Relaxed surfaces of Ni3SnIn (R-3m)

Miller indices refer to the conventional cell with roughly a = 5.3 Å, c = 19.4 Å. A slab's termination, or an adsorbate's site, needn't be the most stable one. Unless it was free, the lattice is the bulk crystal's, which may come from another functional.

A (0001) slab (4 In, 12 Ni and 4 Sn atoms), relaxed in r2SCAN with the first 6 atoms held:
20
Lattice="5.181 0 0 -2.5905 4.4869 0 0 0 25.3963" pbc="T T F"
Sn 2.591 1.496 11.547
Ni 0 1.447 11.64
Ni -1.338 3.764 11.64
Ni 1.338 3.764 11.64
In 0 2.991 13.756
In 0 0 13.866
In 0 0 7.177
In 2.591 1.496 7.225
Ni 1.262 0.728 9.419
Ni 3.919 0.728 9.419
Ni 2.591 3.03 9.419
Sn 0 2.991 9.456
Sn 2.591 1.496 15.924
Ni 0 1.523 15.986
Ni -1.272 3.726 15.986
Ni 1.272 3.726 15.986
Ni -1.276 2.255 18.031
Ni 1.276 2.255 18.031
Ni 0 4.465 18.031
Sn 0 0 18.332

A (0001) slab (4 In, 12 Ni and 4 Sn atoms), relaxed in r2SCAN:
20
Lattice="5.181 0 0 -2.5905 4.4869 0 0 0 27.4023" pbc="T T F"
In 0 0 7.277
Sn 2.591 1.496 9.25
Ni 0 1.555 9.406
Ni -1.244 3.71 9.406
Ni 1.244 3.71 9.406
Sn 0 0 11.521
Ni -1.278 2.254 11.531
Ni 1.278 2.254 11.531
Ni 0 4.467 11.531
In 2.591 1.496 13.677
In 0 2.991 13.726
Sn 0 0 15.881
Ni 2.591 0.02 15.871
Ni 1.313 2.233 15.871
Ni 3.868 2.233 15.871
Ni 1.346 0.777 17.997
Ni 3.835 0.777 17.997
Ni 2.591 2.932 17.997
Sn 0 2.991 18.152
In 0 0 20.126

A (10-11) slab (6 In, 18 Ni and 6 Sn atoms), relaxed in r2SCAN:
30
Lattice="5.181 0 0 -2.5905 6.7537 0 0 0 26.4636" pbc="T T F"
Sn 0 3.375 7.147
Ni 2.591 3.442 7.459
In 2.591 6.058 7.941
Ni 1.309 1.575 8.461
Ni 3.872 1.575 8.461
Ni -1.299 4.07 9.36
Ni 1.299 4.07 9.36
In 0 6.331 9.507
Ni 2.591 2.077 10.524
Sn 0 2.114 10.591
Sn 2.591 4.548 11.543
Ni 0 4.635 11.542
In 2.591 0.366 12.471
Ni 1.253 2.62 12.784
Ni 3.928 2.62 12.784
Ni -1.253 5.127 13.68
Ni 1.253 5.127 13.68
In 0 0.627 13.993
Ni 0 3.112 14.922
Sn 2.591 3.199 14.921
Sn 0 5.634 15.873
Ni 2.591 5.67 15.939
In 0 1.416 16.957
Ni -1.299 3.677 17.104
Ni 1.299 3.677 17.104
Ni -1.309 6.172 18.002
Ni 1.309 6.172 18.002
In 2.591 1.689 18.522
Ni 2.591 4.305 19.004
Sn 0 4.372 19.316

A (01-12) slab (6 In, 18 Ni and 6 Sn atoms), relaxed in r2SCAN:
30
Lattice="5.181 0 0 0 7.2335 0 0 0 24.8898" pbc="T T F"
Sn 0 2.193 7.12
Ni 2.591 2.086 7.366
In 2.591 6.67 7.5
Ni 1.374 4.318 7.633
Ni 3.807 4.318 7.633
In 0 6.037 8.948
Ni 1.253 1.094 9.23
Ni 3.928 1.094 9.23
Ni 0 3.383 9.582
Sn 2.591 3.387 9.624
Ni 0 0.174 11.229
Sn 2.591 0.209 11.276
Ni 1.246 2.472 11.575
Ni 3.935 2.472 11.575
In 0 4.829 11.745
In 2.591 4.072 13.144
Ni 1.344 6.429 13.315
Ni 3.837 6.429 13.315
Sn 0 1.459 13.613
Ni 2.591 1.494 13.661
Sn 0 5.513 15.266
Ni 2.591 5.518 15.307
Ni 1.338 0.574 15.66
Ni 3.843 0.574 15.66
In 2.591 2.863 15.942
Ni 1.217 4.583 17.257
Ni 3.964 4.583 17.257
In 0 2.231 17.39
Ni 0 6.814 17.524
Sn 2.591 6.707 17.77

A (02-21) slab (10 In, 30 Ni and 10 Sn atoms), relaxed in r2SCAN:
50
Lattice="5.181 0 0 -2.5905 13.2568 0 0 0 24.7302" pbc="T T F"
In 0 13.07 7.182
Sn 2.591 4.011 7.617
Ni -1.234 10.844 7.821
Ni 1.234 10.844 7.821
Ni 0 3.937 7.911
Sn 2.591 8.655 7.99
Ni 1.274 1.881 8.232
Ni 3.907 1.881 8.232
Ni 0 8.709 8.231
In 2.591 12.903 8.549
In 0 6.262 9.059
Ni 1.277 3.964 9.932
Ni 3.904 3.964 9.932
Sn 0 10.586 9.999
Ni 2.591 10.579 9.951
Ni 0 1.67 10.346
Ni -1.339 8.27 10.333
Ni 1.339 8.27 10.333
Sn 2.591 1.714 10.401
In 2.591 6.012 10.831
In 2.591 12.635 11.59
Ni -1.344 10.338 12.118
Ni 1.344 10.338 12.118
Sn 0 3.656 12.17
Ni 2.591 3.72 12.2
Ni 2.591 8.018 12.53
Ni 1.344 1.4 12.612
Ni 3.837 1.4 12.612
Sn 0 8.082 12.56
In 0 12.36 13.14
In 2.591 5.726 13.899
Sn 2.591 10.024 14.33
Ni 1.339 3.468 14.397
Ni 3.842 3.468 14.397
Ni 0 10.068 14.384
Sn 0 1.152 14.731
Ni 2.591 1.159 14.779
Ni -1.277 7.774 14.798
Ni 1.277 7.774 14.798
In 0 5.476 15.672
In 0 12.092 16.182
Ni 0 3.029 16.499
Ni -1.274 9.857 16.498
Ni 1.274 9.857 16.498
Sn 2.591 3.083 16.74
Ni 0 7.802 16.819
Ni 1.234 0.894 16.909
Ni 3.947 0.894 16.909
Sn 2.591 7.727 17.113
In 2.591 11.925 17.548
